Relaxed structures from a DFT study of these cases:
- an O vacancy with 2 N in place of 2 O beside it near the interface of amorphous SiO2 on amorphous InGaZnO4 (model 2)
- an O vacancy near the interface of amorphous SiO2 on amorphous InGaZnO4 (model 2)

They can include metastable forms and reference structures, such as a clean host or a free molecule. Learned potentials proposed many of the starting structures, and made any amorphous part.

A periodic cell (Ga20In20N2O147Si35Zn20, charge +3, net moment 1 μB), relaxed in r2SCAN:
244
Lattice="11 0 0 0 11 0 0 0 26.7144" pbc="T T T"
O 4.785 3.162 0.011
O 7.026 1.429 0.106
In 8.458 5.794 0.131
O 3.559 9.014 0.149
O 7.309 3.909 0.613
Zn 10.805 3.495 0.656
Zn 5.858 0.141 0.848
O 6.748 6.891 0.761
O 6.745 9.452 0.899
O 9.666 10.474 0.85
Ga 2.572 10.447 1.067
Zn 2.744 7.481 1.223
O 9.76 7.75 1.26
Zn 2.479 2.484 1.721
O 4.018 6.143 1.706
O 4.23 0.065 1.793
O 1.464 9.143 1.81
O 1.168 4.017 2.043
O 9.822 2.431 2.082
O 9.14 5.297 2.138
Zn 10.567 0.577 2.218
O 1.567 0.819 2.164
In 8.476 9.166 2.188
Zn 10.774 6.538 2.34
In 8.026 3.428 2.624
In 5.794 6.544 2.599
O 1.569 6.765 2.92
O 3.589 3.208 3.071
In 2.898 5.152 3.198
O 7.523 7.603 3.441
Ga 4.672 10.237 3.439
O 6.734 2.021 3.462
O 9.098 10.776 3.455
Ga 1.729 8.507 3.604
In 0.137 3.393 3.725
O 3.647 8.72 3.675
O 6.484 10.208 3.747
O 6.895 5.018 3.753
Ga 8.59 5.976 3.878
Zn 2.017 0.59 4.061
Zn 4.917 2.325 4.053
Ga 7.555 0.637 4.357
O 4.586 6.173 4.412
O 10.156 6.772 4.39
O 3.931 0.549 4.542
O 9.309 4.018 4.461
O 0.968 9.904 4.589
O 0.582 1.689 4.786
O 1.703 4.562 5.141
Zn 6.982 8.632 5.06
Zn 10.037 10.636 5.184
Ga 5.912 5.157 5.443
Ga 3.857 7.646 5.41
O 1.933 7.705 5.492
O 8.754 1.214 5.695
O 4.761 3.613 5.737
O 5.197 8.913 5.924
In 0.387 6.272 6.001
O 8.531 9.389 5.96
Ga 2.938 3.633 6.229
O 6.915 6.577 6.246
O 6.276 0.883 6.436
In 9.152 3.176 6.404
Ga 1.188 9.327 6.458
Ga 0.922 1.415 6.635
In 4.409 10.938 6.558
O 2.718 1.814 6.653
O 7.226 4.086 6.659
O 4.199 6.528 6.928
O 0.098 10.82 6.899
Zn 5.935 2.667 7.123
O 9.82 5.223 7.082
O 2.818 9.679 7.215
Zn 7.978 0.321 7.345
O 10.991 2.773 7.448
O 10.924 8.176 7.424
Zn 5.738 7.66 7.48
Ga 9.079 8.612 7.505
Ga 8.03 5.667 7.555
O 1.361 6.141 8.009
O 2.839 4.059 8.062
Zn 0.603 4.403 8.362
Ga 3.25 5.947 8.355
O 8.752 1.914 8.504
O 8.155 7.333 8.487
O 4.283 0.564 8.607
O 8.512 9.981 8.674
Zn 2.961 2.163 8.857
O 5.475 8.772 8.971
O 5.932 2.906 9.1
O 8.136 4.705 9.234
Ga 0.921 7.644 9.18
In 3.508 9.568 9.193
O 1.275 1.324 9.316
Ga 10.504 1.977 9.374
Ga 7.712 2.958 9.6
O 4.656 5.739 9.61
O 2.849 7.539 9.552
O 0.918 9.429 9.845
Zn 10.077 9.952 9.802
N 10.685 3.794 10.131
Ga 9.546 5.431 10.217
In 7.175 8.572 10.15
Ga 4.939 4.09 10.3
In 5.197 1.057 10.444
O 10.85 6.777 10.386
O 3.852 2.656 10.676
O 10.205 0.684 10.811
O 3.509 10.659 11.039
In 1.426 0.173 11.061
N 0.642 3.567 11.085
Ga 4.038 6.97 11.051
O 7.472 2.08 11.23
O 6.355 10.498 11.239
O 8.897 9.17 11.285
O 8.491 6.355 11.381
O 5.791 7.686 11.646
In 8.339 0.195 11.826
O 5.836 4.519 11.891
O 3.19 5.512 11.858
Ga 1.436 4.914 12.084
In 9.95 7.576 12.334
O 3.27 8.186 12.303
In 4.769 9.581 12.523
Zn 6.999 3.106 12.794
In 6.967 6.171 12.764
O 0.457 6.132 13.102
O 1.449 0.383 13.21
O 0.347 8.99 13.175
Zn 1.85 7.518 13.325
In 4.21 4.38 13.406
O 2.147 3.919 13.536
O 5.342 2.61 13.701
O 8.024 4.48 13.699
O 8.27 0.228 13.834
O 10.2 3.075 13.918
O 8.471 7.256 13.878
O 4.965 10.957 13.962
In 1.015 2.231 14.104
O 5.295 6.088 14.183
Si 0.801 10.172 14.176
Si 4.967 1.354 14.698
Si 9.087 3.853 14.758
O 10.67 0.064 14.948
Zn 0.92 5.188 15.053
Si 9.052 10.753 15.145
O 3.409 1.77 15.152
O 4.005 8.259 15.22
O 1.805 6.921 15.28
Si 8.139 7.845 15.348
O 6.538 8.111 15.342
O 1.813 9.575 15.285
Si 5.21 7.197 15.395
O 9.016 9.175 15.494
O 8.153 2.954 15.71
O 9.935 4.935 15.772
O 1.402 3.341 15.902
Si 2.523 8.234 15.916
O 5.977 1.437 15.977
O 3.972 4.132 16.122
Si 2.917 2.88 16.255
O 8.457 0.485 16.442
Si 7.468 1.75 16.553
O 8.418 6.838 16.582
O 4.995 6.442 16.797
Si 9.373 5.684 17.183
Si 4.714 4.957 17.348
O 2.614 8.249 17.504
O 2.962 2.168 17.667
O 6.095 4.302 17.761
O 7.465 2.191 18.107
O 8.626 4.606 18.092
O 10.535 6.337 18.092
O 0.657 0.973 18.449
Si 7.359 3.73 18.589
O 3.713 4.93 18.596
Si 1.907 1.967 18.862
Si 2.623 8.207 19.129
O 1.288 3.381 19.314
O 9.846 9.947 19.27
Si 10.804 0.225 19.621
O 1.167 7.7 19.603
O 3.044 9.668 19.647
Si 10.877 6.737 19.658
O 3.687 7.196 19.784
O 2.834 1.307 20.008
Si 3.809 5.619 20.076
O 7.224 3.835 20.18
O 9.853 1.291 20.41
O 9.714 7.598 20.393
O 0.113 5.375 20.514
Si 9.269 9.14 20.598
Si 2.537 10.842 20.628
Si 1.227 4.208 20.703
O 0.935 10.72 20.684
O 5.227 5.394 20.768
O 2.639 4.962 20.971
O 7.678 9.173 20.961
Si 6.396 4.494 21.407
Si 9.354 0.709 21.85
O 0.976 3.098 21.869
O 9.797 10.101 21.853
O 7.737 0.64 21.997
O 3.166 10.799 22.088
Si 7.207 10.096 22.239
O 5.732 3.298 22.272
O 7.318 5.429 22.318
O 5.61 9.961 22.313
O 10.047 1.619 22.991
Si 4.407 10.698 23.086
Si 0.477 2.358 23.213
O 8.782 7.395 23.371
O 9.61 4.972 23.481
O 4.978 1.117 23.603
Si 8.244 5.867 23.562
Si 5.31 2.684 23.677
O 7.808 9.743 23.719
O 1.386 1.265 24.042
O 3.933 3.375 24.247
O 0.929 6.014 24.315
O 0.486 3.486 24.361
Si 8.847 8.671 24.362
O 3.879 9.9 24.384
Si 10.775 4.902 24.567
O 6.487 2.954 24.784
O 3.22 7.324 24.803
O 10.297 9.179 24.801
O 7.572 5.658 24.993
Si 2.068 6.357 25.404
O 5.585 8.267 25.433
Si 4.011 8.631 25.352
Si 1.21 1.27 25.662
Si 3.471 3.525 25.775
O 8.17 8.217 25.804
O 2.75 4.955 25.978
O 10.273 4.908 26.138
O 10.772 1.794 26.258
O 2.385 2.349 26.318
O 1.536 10.805 26.271
Si 6.403 2.935 26.4
Si 6.734 8.216 26.53
O 1.334 7.144 26.618
Zn 8.996 1.012 26.657
In 0.015 8.948 26.708

A periodic cell (Ga20In20N2O147Si35Zn20, charge +4), relaxed in HSE06:
244
Lattice="11 0 0 0 11 0 0 0 26.7144" pbc="T T T"
O 7.06 1.34 0.021
In 8.454 5.653 0.05
O 3.645 8.993 0.129
Zn 10.883 3.462 0.598
O 7.365 3.804 0.562
O 6.829 6.817 0.733
Zn 5.902 0.036 0.764
O 9.725 10.454 0.774
O 6.823 9.371 0.882
Ga 2.65 10.433 1.036
Zn 2.815 7.469 1.193
O 9.9 7.78 1.286
Zn 2.569 2.485 1.69
O 4.093 6.147 1.71
O 4.306 0.032 1.774
O 1.565 9.132 1.792
O 9.909 2.427 2.045
O 1.241 4.016 2.013
Zn 10.64 0.577 2.094
O 1.647 0.82 2.132
O 9.173 5.276 2.068
In 8.577 9.135 2.123
Zn 10.871 6.497 2.294
In 8.105 3.404 2.578
In 5.861 6.544 2.574
O 1.659 6.755 2.917
O 3.681 3.217 3.035
In 2.978 5.144 3.181
O 6.825 2.011 3.433
O 7.576 7.596 3.401
Ga 4.724 10.251 3.437
O 9.189 10.742 3.381
In 0.195 3.367 3.649
Ga 1.819 8.502 3.579
O 6.965 5.016 3.716
O 3.724 8.73 3.708
Ga 8.646 5.99 3.777
O 6.531 10.21 3.755
Zn 2.052 0.581 4.032
Zn 4.994 2.311 4.029
Ga 7.685 0.599 4.214
O 10.245 6.648 4.336
O 9.364 3.912 4.394
O 4.645 6.181 4.41
O 3.983 0.554 4.543
O 1.042 9.886 4.569
O 0.631 1.713 4.77
Zn 7.025 8.647 5.025
O 1.816 4.559 5.137
Zn 10.083 10.532 5.157
Ga 5.95 5.126 5.361
Ga 3.929 7.655 5.423
O 1.999 7.703 5.484
O 8.739 1.061 5.694
O 4.858 3.601 5.705
O 8.688 9.193 5.839
In 0.531 6.223 5.925
O 5.286 8.902 5.959
Ga 3.038 3.64 6.237
In 9.227 3.016 6.279
O 6.898 6.473 6.28
Ga 1.272 9.321 6.44
O 6.25 0.92 6.627
Ga 0.968 1.419 6.596
O 7.37 3.957 6.614
In 4.436 10.972 6.575
O 2.753 1.825 6.652
O 9.938 5.141 6.928
O 0.175 10.808 6.859
O 4.177 6.593 6.981
Zn 5.955 2.721 7.217
O 2.892 9.684 7.213
Ga 8.136 5.523 7.346
Zn 7.93 0.323 7.426
O 0.036 8.161 7.417
Ga 9.196 8.584 7.443
O 10.974 2.696 7.486
Zn 5.763 7.631 7.509
O 3.142 4.037 8.042
O 1.361 6.057 8.074
O 8.399 7.145 8.341
Zn 0.191 4.55 8.388
Ga 3.245 5.915 8.375
O 8.758 1.834 8.602
O 8.518 9.87 8.596
O 4.268 0.558 8.67
Zn 2.945 2.186 8.848
O 5.529 8.737 9.024
O 6.015 3.014 9.198
O 8.383 4.668 9.181
Ga 0.888 7.648 9.175
In 3.569 9.567 9.187
Ga 10.56 1.799 9.31
O 1.352 1.23 9.376
O 2.787 7.606 9.564
Ga 7.804 2.987 9.671
O 4.558 5.813 9.734
Ga 8.997 6.233 9.863
O 0.79 9.385 9.914
Zn 9.963 9.926 9.852
N 10.979 3.558 10.093
Ga 4.934 4.14 10.308
O 10.638 6.853 10.327
In 5.08 1.072 10.52
In 6.961 8.769 10.469
O 3.844 2.712 10.711
O 10.225 0.649 10.832
In 1.377 0.046 11.099
Ga 3.812 7.021 11.132
O 3.475 10.609 11.085
N 0.425 3.541 11.228
O 8.006 6.836 11.243
O 6.373 10.692 11.279
O 7.667 2.286 11.361
O 8.798 9.325 11.375
O 5.488 7.853 11.844
In 8.354 0.371 11.894
O 2.994 5.53 11.898
O 5.733 4.619 11.951
Ga 1.234 4.989 12.173
In 9.765 7.69 12.367
O 2.956 8.222 12.351
In 4.453 9.563 12.725
In 6.773 6.27 12.845
Zn 6.928 3.226 12.851
O 0.201 6.244 13.016
O 0.153 9.065 13.244
O 1.353 0.404 13.257
In 4.059 4.402 13.39
Zn 1.582 7.552 13.413
O 5.242 2.671 13.688
O 1.965 4.03 13.652
O 7.993 4.628 13.698
O 8.229 0.326 13.885
O 10.128 3.14 13.924
O 8.297 7.355 13.877
O 4.936 0.011 13.968
In 0.9 2.247 14.155
Si 0.681 10.217 14.229
O 5.148 6.08 14.256
Si 4.91 1.411 14.695
Si 9.03 3.943 14.751
O 10.592 0.116 15.036
O 3.352 1.784 15.147
O 3.887 8.281 15.205
Si 8.965 10.821 15.2
Zn 0.949 5.114 15.3
O 1.682 6.915 15.328
O 1.705 9.566 15.292
Si 8.024 7.894 15.388
O 6.413 8.071 15.447
Si 5.064 7.195 15.46
O 8.865 9.243 15.522
O 8.077 3.029 15.671
O 9.915 4.977 15.785
Si 2.413 8.239 15.938
O 5.922 1.51 15.958
O 1.342 3.242 15.996
O 3.863 4.114 16.213
Si 2.875 2.817 16.319
O 8.385 0.568 16.488
Si 7.403 1.837 16.544
O 8.404 6.881 16.579
O 4.726 6.473 16.847
Si 9.359 5.738 17.189
Si 4.657 4.957 17.386
O 2.516 8.279 17.514
O 6.15 4.465 17.584
O 2.975 2.058 17.697
O 7.375 2.294 18.086
O 8.635 4.658 18.104
O 10.542 6.374 18.072
O 0.67 0.939 18.49
Si 7.309 3.841 18.528
O 3.837 4.794 18.741
Si 1.926 1.914 18.907
Si 2.592 8.19 19.135
O 1.341 3.355 19.313
O 9.856 9.919 19.276
Si 10.812 0.188 19.649
O 1.158 7.673 19.645
Si 10.865 6.72 19.658
O 3.666 7.15 19.706
O 3.044 9.633 19.662
O 2.838 1.264 20.066
O 7.079 3.968 20.091
Si 3.8 5.615 20.153
O 9.86 1.255 20.428
O 9.699 7.569 20.388
O 0.08 5.328 20.462
Si 9.27 9.112 20.596
Si 1.212 4.189 20.693
O 0.937 10.675 20.71
Si 2.537 10.791 20.66
O 2.586 4.987 21.003
O 5.158 5.501 20.974
O 7.685 9.15 20.953
Si 6.377 4.558 21.416
O 0.952 3.074 21.846
Si 9.366 0.674 21.864
O 9.797 10.065 21.855
O 7.755 0.607 22.02
O 3.17 10.706 22.113
O 5.797 3.302 22.247
Si 7.232 10.06 22.242
O 7.404 5.437 22.259
O 5.639 9.922 22.305
O 10.067 1.576 23.006
Si 4.442 10.667 23.071
Si 0.492 2.33 23.197
O 8.86 7.377 23.35
O 4.994 1.108 23.525
O 9.675 4.964 23.454
Si 8.31 5.855 23.514
Si 5.353 2.662 23.628
O 7.834 9.698 23.722
O 1.426 1.247 24.007
O 3.988 3.362 24.206
O 0.523 3.459 24.342
O 1 5.985 24.292
Si 8.902 8.644 24.344
O 3.98 9.898 24.408
Si 10.836 4.887 24.537
O 6.531 2.898 24.738
O 3.285 7.315 24.767
O 10.337 9.183 24.788
O 7.602 5.622 24.921
Si 4.092 8.602 25.335
Si 2.144 6.339 25.367
O 5.656 8.206 25.424
Si 1.273 1.251 25.625
Si 3.531 3.506 25.729
O 8.249 8.153 25.786
O 2.835 4.945 25.945
O 10.323 4.891 26.103
O 10.828 1.752 26.219
O 1.615 10.796 26.246
O 2.432 2.347 26.276
Si 6.443 2.846 26.347
Zn 9.039 0.918 26.487
Si 6.814 8.142 26.505
O 1.413 7.13 26.581
O 4.835 3.109 26.678
In 0.091 8.92 26.668

A periodic cell (Ga20In20N2O147Si35Zn20, charge +4), relaxed in HSE06:
244
Lattice="11 0 0 0 11 0 0 0 26.7144" pbc="T T T"
O 6.94 1.483 0.009
In 8.363 5.78 0.077
O 3.469 9.114 0.135
Zn 10.799 3.575 0.492
O 7.217 3.943 0.551
Zn 5.792 0.16 0.708
O 6.695 6.93 0.723
O 9.598 10.553 0.762
O 6.695 9.487 0.88
Ga 2.5 10.549 1.116
Zn 2.655 7.61 1.259
O 9.747 7.905 1.329
O 4.196 0.15 1.725
Zn 2.471 2.547 1.714
O 3.906 6.255 1.746
O 9.729 2.495 1.884
O 1.155 4.114 1.941
O 1.464 9.241 1.933
Zn 10.548 0.649 2.059
O 9.07 5.372 2.082
In 8.404 9.25 2.168
O 1.525 0.931 2.3
In 7.935 3.452 2.533
In 5.738 6.591 2.534
Zn 10.696 6.723 2.456
O 3.538 3.282 3.103
O 1.488 6.894 3.126
In 2.809 5.225 3.209
Ga 4.636 10.314 3.341
O 6.732 2.009 3.387
In 10.954 3.452 3.423
O 9.049 10.82 3.391
O 7.445 7.607 3.458
O 6.777 5.021 3.657
Ga 1.754 8.685 3.724
O 6.435 10.201 3.717
O 3.645 8.819 3.751
Ga 8.515 5.947 3.852
Zn 4.932 2.363 3.965
Zn 1.991 1.003 4.347
O 9.204 4.001 4.324
Ga 7.492 0.654 4.389
O 4.541 6.274 4.375
O 3.945 0.608 4.464
O 10.055 6.752 4.459
O 0.278 1.941 4.767
O 0.976 10.089 4.833
Zn 10.302 0.073 4.893
Zn 6.89 8.699 5.002
O 1.895 4.689 5.192
Ga 5.75 5.19 5.297
Ga 3.862 7.659 5.463
O 1.993 7.886 5.639
O 8.831 0.988 5.707
O 4.864 3.61 5.754
In 0.533 6.3 5.905
O 6.329 0.883 6.088
O 5.164 8.858 6.079
In 9.7 2.842 6.153
Ga 3.004 3.617 6.267
O 6.968 6.151 6.292
O 8.163 9.295 6.299
O 2.732 1.772 6.389
In 4.494 10.953 6.419
Ga 1.129 9.429 6.633
O 7.804 3.562 6.742
O 10.219 4.906 6.826
O 4.224 6.446 6.934
Zn 6.171 2.623 6.98
Zn 7.801 0.023 7.237
Ga 8.374 5.207 7.262
O 10.943 8.165 7.355
O 2.695 10.156 7.406
O 0.177 10.979 7.443
Zn 5.923 7.368 7.472
Ga 9.103 8.423 7.564
Ga 1.716 1.045 7.7
O 0.068 2.498 7.888
O 2.846 4.016 8.075
O 1.377 6.115 8.078
Zn 0.611 4.315 8.259
O 8.552 6.79 8.266
O 5.045 0.12 8.437
Ga 3.279 5.879 8.387
O 8.54 1.323 8.55
Ga 10.333 1.025 8.832
O 6.113 2.981 8.984
O 8.575 9.459 8.988
O 5.707 8.285 9.082
In 3.948 9.414 9.073
O 8.754 4.37 9.157
Ga 1.036 7.555 9.24
O 1.834 1.31 9.511
Ga 7.894 2.777 9.456
O 2.962 7.548 9.505
O 4.555 5.647 9.765
Ga 9.155 6.001 9.854
O 0.948 9.291 9.86
Zn 2.397 3.119 9.999
Zn 10.097 9.498 10.158
In 5.276 1.007 10.289
Ga 5.238 4.058 10.257
O 10.72 6.837 10.361
In 7.189 8.564 10.489
O 10.361 0.467 10.607
O 4.152 2.679 10.796
O 3.723 10.57 10.865
In 1.636 10.867 11.029
O 7.553 2.038 11.148
Ga 4.061 6.981 11.146
O 8.199 6.646 11.235
O 6.42 10.479 11.275
N 9.806 3.835 11.525
N 10.454 2.98 11.711
O 8.934 9.157 11.688
In 8.406 0.206 11.791
Ga 1.644 4.727 11.777
O 5.982 4.47 11.903
O 5.72 7.693 11.878
O 3.231 5.697 12.246
O 3.163 8.323 12.197
In 10.02 7.398 12.453
In 4.76 9.583 12.57
Zn 7.11 2.99 12.798
In 6.978 6.09 12.863
O 2.29 3.4 12.995
O 0.536 5.832 12.956
O 1.497 0.207 13.127
O 0.423 8.78 13.208
In 4.269 4.17 13.316
Zn 2.01 7.251 13.278
O 8.192 4.383 13.631
O 5.478 2.51 13.744
O 8.392 0.521 13.775
O 8.566 7.068 13.929
In 1.099 2.09 14.062
Si 0.865 10.014 14.134
O 5.005 10.876 14.051
O 5.369 5.87 14.237
O 10.268 2.91 14.264
Si 5.049 1.286 14.759
Si 9.094 3.795 14.856
O 10.747 10.958 14.867
Zn 0.765 5.193 14.992
Si 9.104 10.845 15.042
O 3.496 1.754 15.168
O 1.72 6.87 15.239
O 3.997 8.022 15.178
O 6.54 8.005 15.198
O 8.882 9.261 15.248
Si 8.148 7.851 15.296
O 1.893 9.505 15.27
Si 5.259 7.037 15.38
O 1.563 3.464 15.621
O 8.018 3.034 15.766
O 9.872 4.96 15.829
Si 2.522 8.124 15.885
O 6.035 1.332 16.055
O 4.054 4.127 16.123
Si 2.971 2.921 16.192
O 8.594 0.559 16.384
Si 7.515 1.738 16.599
O 8.484 6.99 16.614
O 5.201 6.364 16.833
Si 9.319 5.748 17.223
Si 4.743 4.923 17.384
O 2.641 8.137 17.469
O 2.812 2.237 17.598
O 5.982 4.105 17.917
O 8.483 4.705 18.084
O 10.493 6.329 18.149
O 7.58 2.163 18.155
O 0.558 1.035 18.415
O 3.645 5.033 18.541
Si 7.354 3.69 18.643
Si 1.81 2.017 18.825
Si 2.605 8.215 19.093
O 1.221 3.431 19.308
O 9.758 9.999 19.255
O 3.009 9.706 19.533
Si 10.738 0.26 19.59
O 1.137 7.752 19.561
Si 10.86 6.785 19.686
O 3.645 7.242 19.834
O 2.765 1.332 19.932
Si 3.79 5.657 20.043
O 7.271 3.803 20.236
O 9.827 1.335 20.407
O 9.702 7.657 20.412
Si 2.491 10.857 20.536
O 0.132 5.445 20.562
O 5.243 5.405 20.645
Si 9.226 9.189 20.596
O 0.892 10.716 20.601
Si 1.22 4.251 20.701
O 2.657 4.959 20.951
O 7.64 9.221 20.969
Si 6.361 4.514 21.37
Si 9.326 0.758 21.84
O 9.763 10.154 21.842
O 0.968 3.137 21.858
O 7.711 0.695 21.993
O 3.12 10.793 21.998
O 5.618 3.361 22.224
Si 7.17 10.158 22.232
O 7.239 5.47 22.298
O 5.576 10.032 22.312
O 10.024 1.667 22.98
Si 4.332 10.745 23.032
Si 0.445 2.419 23.195
O 8.687 7.452 23.336
O 9.557 5.058 23.426
O 4.84 1.188 23.545
Si 8.174 5.92 23.519
Si 5.189 2.747 23.62
O 7.765 9.811 23.719
O 1.36 1.335 24.034
O 3.831 3.452 24.214
O 0.436 3.574 24.32
O 0.874 6.114 24.307
Si 8.786 8.713 24.331
O 3.809 9.962 24.346
Si 10.723 4.994 24.502
O 6.374 3.013 24.719
O 3.16 7.4 24.817
O 10.245 9.192 24.764
O 7.506 5.699 24.949
Si 3.937 8.719 25.345
Si 2.001 6.446 25.409
O 5.513 8.36 25.44
Si 1.165 1.335 25.642
Si 3.389 3.607 25.741
O 8.123 8.253 25.783
O 2.674 5.035 25.969
O 10.203 5.007 26.067
O 10.714 1.858 26.177
O 2.316 2.427 26.31
Si 6.308 2.982 26.327
O 1.455 10.898 26.331
Zn 8.921 1.079 26.549
Si 6.686 8.26 26.5
O 1.273 7.243 26.63
O 4.704 3.233 26.684
In 10.92 9.004 26.666

A periodic cell (Ga20In20N2O147Si35Zn20, charge +3, net moment 1 μB), relaxed in HSE06:
244
Lattice="11 0 0 0 11 0 0 0 26.7144" pbc="T T T"
In 0.046 9.007 0.001
O 7.003 1.438 0.111
In 8.406 5.695 0.06
O 3.602 9.01 0.085
Zn 9.06 1.12 0.154
Zn 10.792 3.479 0.618
O 7.241 3.924 0.611
O 6.777 6.864 0.745
Zn 5.921 0.069 0.766
O 6.86 9.418 0.898
Ga 2.629 10.463 1.007
O 9.8 10.519 0.956
Zn 2.797 7.506 1.182
O 9.863 7.818 1.312
O 9.583 2.334 1.729
Zn 2.447 2.537 1.681
O 4.078 6.202 1.747
O 4.318 10.985 1.724
O 1.585 9.122 1.788
O 1.726 0.805 2.061
O 1.09 4.018 2.053
O 9.142 5.309 2.064
Zn 10.85 6.489 2.243
In 8.588 9.198 2.21
Zn 10.658 0.716 2.336
In 8.043 3.403 2.585
In 5.865 6.561 2.604
O 1.605 6.755 2.96
O 3.556 3.249 3.06
In 2.982 5.205 3.214
Ga 4.684 10.203 3.366
O 6.758 2.032 3.487
O 7.564 7.591 3.464
Ga 1.791 8.522 3.571
O 9.033 10.738 3.553
O 6.936 5.016 3.747
O 3.696 8.686 3.716
Ga 8.643 5.968 3.793
O 6.457 10.156 3.77
Zn 4.919 2.32 3.948
In 0.305 3.526 3.896
Zn 2.049 0.657 4.044
O 0.329 1.531 4.201
O 9.348 3.964 4.347
O 3.966 0.545 4.432
Ga 7.499 0.604 4.393
O 10.203 6.7 4.378
O 4.646 6.167 4.458
O 1.072 9.908 4.582
Zn 6.968 8.648 5.048
Zn 10.264 0.024 5.074
O 1.792 4.582 5.144
Ga 5.958 5.091 5.412
Ga 3.88 7.628 5.431
O 1.966 7.721 5.538
O 8.733 1.153 5.744
O 4.768 3.593 5.729
In 0.438 6.329 5.976
O 5.188 8.876 6.013
O 6.294 0.836 6.246
O 8.356 9.316 6.194
In 9.191 3.088 6.271
Ga 2.939 3.513 6.26
O 2.707 1.679 6.434
O 6.892 6.48 6.358
Ga 1.238 9.377 6.428
In 4.374 10.987 6.446
O 7.3 3.993 6.604
O 0.189 2.925 6.859
O 0.143 10.858 6.857
Zn 5.974 2.588 6.997
O 9.831 5.216 6.993
O 4.122 6.562 7.016
Zn 7.923 0.062 7.222
Ga 1.086 1.353 7.245
O 2.811 9.8 7.277
Ga 8.059 5.577 7.506
Zn 5.743 7.586 7.478
O 0.021 8.232 7.474
Ga 9.185 8.581 7.605
O 2.848 4.003 8.057
Zn 0.339 4.399 8.099
O 1.299 6.129 8.105
Ga 3.146 5.867 8.348
O 4.84 0.215 8.498
O 8.898 2.047 8.505
O 8.551 7.136 8.61
O 8.554 9.919 8.792
O 5.913 2.918 8.993
O 1.078 1.544 9.104
In 3.838 9.482 9.064
Ga 0.903 7.687 9.214
O 5.641 8.372 9.164
O 7.997 4.749 9.261
Ga 7.692 2.966 9.506
Ga 10.397 2.099 9.65
O 2.822 7.679 9.639
Zn 2.348 2.881 9.716
O 4.319 5.664 9.8
N 10.635 4.056 10.015
Ga 9.361 5.793 10.027
O 0.819 9.449 9.965
Zn 10.08 10.183 9.953
Ga 5.046 4.076 10.213
In 5.213 1.053 10.312
In 7.344 8.528 10.271
O 10.824 6.889 10.513
N 0.877 4.054 10.566
O 3.954 2.692 10.768
O 3.681 10.597 10.938
O 10.06 0.876 10.974
O 7.326 2.101 11.139
Ga 3.932 7.051 11.11
O 6.408 10.49 11.241
O 8.284 6.64 11.308
O 8.959 9.269 11.46
In 1.806 10.027 11.639
O 5.603 7.701 11.843
In 8.269 0.272 11.892
O 5.798 4.564 11.862
Ga 1.347 4.968 12.112
O 3.018 5.87 12.271
In 9.931 7.601 12.408
O 3.061 8.486 12.366
In 4.908 9.617 12.524
Zn 6.964 3.117 12.736
In 6.908 6.171 12.8
O 2.19 3.594 13.076
O 0.368 6.053 13.231
In 4.164 4.304 13.292
O 0.417 8.963 13.267
O 1.514 0.238 13.404
Zn 1.994 7.316 13.481
O 8.046 4.446 13.629
O 5.356 2.613 13.7
O 8.219 0.309 13.893
O 10.222 3.058 13.95
O 8.466 7.176 13.911
In 1.037 2.177 14.023
O 4.913 10.961 13.995
O 5.275 5.974 14.219
Si 0.779 10.108 14.384
Si 4.952 1.373 14.7
Si 9.052 3.808 14.739
O 10.608 0.018 15.028
O 3.404 1.836 15.118
Zn 0.698 5.258 15.175
O 3.925 8.125 15.219
Si 8.982 10.757 15.177
Si 8.078 7.823 15.344
O 6.477 8.071 15.259
O 1.739 6.869 15.409
Si 5.18 7.114 15.394
O 8.927 9.167 15.442
O 1.725 9.495 15.529
O 8.11 2.908 15.675
O 1.442 3.464 15.683
O 9.812 4.917 15.802
O 5.934 1.436 15.994
Si 2.504 8.151 16.043
Si 2.89 2.951 16.199
O 3.943 4.185 16.16
O 8.391 0.449 16.49
Si 7.427 1.733 16.564
O 8.354 6.866 16.61
O 5.085 6.419 16.833
Si 9.271 5.687 17.215
Si 4.679 4.972 17.404
O 2.808 2.197 17.575
O 2.743 8.121 17.602
O 5.983 4.21 17.862
O 7.451 2.176 18.108
O 8.507 4.62 18.097
O 10.466 6.303 18.098
O 0.589 0.974 18.439
Si 7.297 3.692 18.63
O 3.645 5.042 18.617
Si 1.838 1.966 18.828
Si 2.627 8.171 19.223
O 1.25 3.384 19.295
O 9.849 9.926 19.27
Si 10.774 0.219 19.631
O 1.139 7.671 19.571
Si 10.85 6.715 19.659
O 3.013 9.658 19.66
O 2.829 1.3 19.908
O 3.646 7.202 19.991
Si 3.783 5.608 20.147
O 7.229 3.777 20.214
O 9.812 1.272 20.41
O 9.7 7.585 20.387
O 0.105 5.361 20.508
Si 9.264 9.127 20.599
Si 2.534 10.87 20.606
Si 1.201 4.179 20.704
O 0.933 10.761 20.68
O 5.219 5.328 20.765
O 2.621 4.901 21.002
O 7.68 9.163 20.952
Si 6.401 4.463 21.425
O 0.942 3.047 21.828
O 9.803 10.088 21.841
Si 9.348 0.693 21.862
O 7.739 0.615 22.013
O 3.199 10.867 22.043
Si 7.216 10.071 22.244
O 5.756 3.269 22.287
O 7.335 5.437 22.271
O 5.62 9.958 22.28
O 10.047 1.601 22.989
Si 4.422 10.693 23.057
Si 0.474 2.343 23.203
O 8.813 7.386 23.342
O 9.63 4.979 23.443
Si 8.263 5.865 23.519
O 4.989 1.093 23.618
Si 5.319 2.661 23.689
O 7.819 9.698 23.711
O 1.411 1.266 23.999
O 3.944 3.37 24.218
O 0.507 3.505 24.306
O 0.95 6.022 24.298
O 3.891 9.834 24.302
Si 8.879 8.645 24.356
Si 10.792 4.912 24.533
O 6.482 2.942 24.791
O 3.281 7.279 24.785
O 10.317 9.16 24.804
O 7.557 5.636 24.923
Si 4.063 8.601 25.309
Si 2.093 6.354 25.386
O 5.646 8.289 25.431
Si 1.246 1.253 25.623
Si 3.474 3.519 25.742
O 8.221 8.147 25.787
O 2.76 4.947 25.96
O 10.267 4.915 26.091
O 10.838 1.799 26.192
O 1.583 10.78 26.202
O 2.411 2.341 26.267
Si 6.378 2.914 26.404
Si 6.797 8.194 26.528
O 1.375 7.148 26.598
O 4.767 3.165 26.708
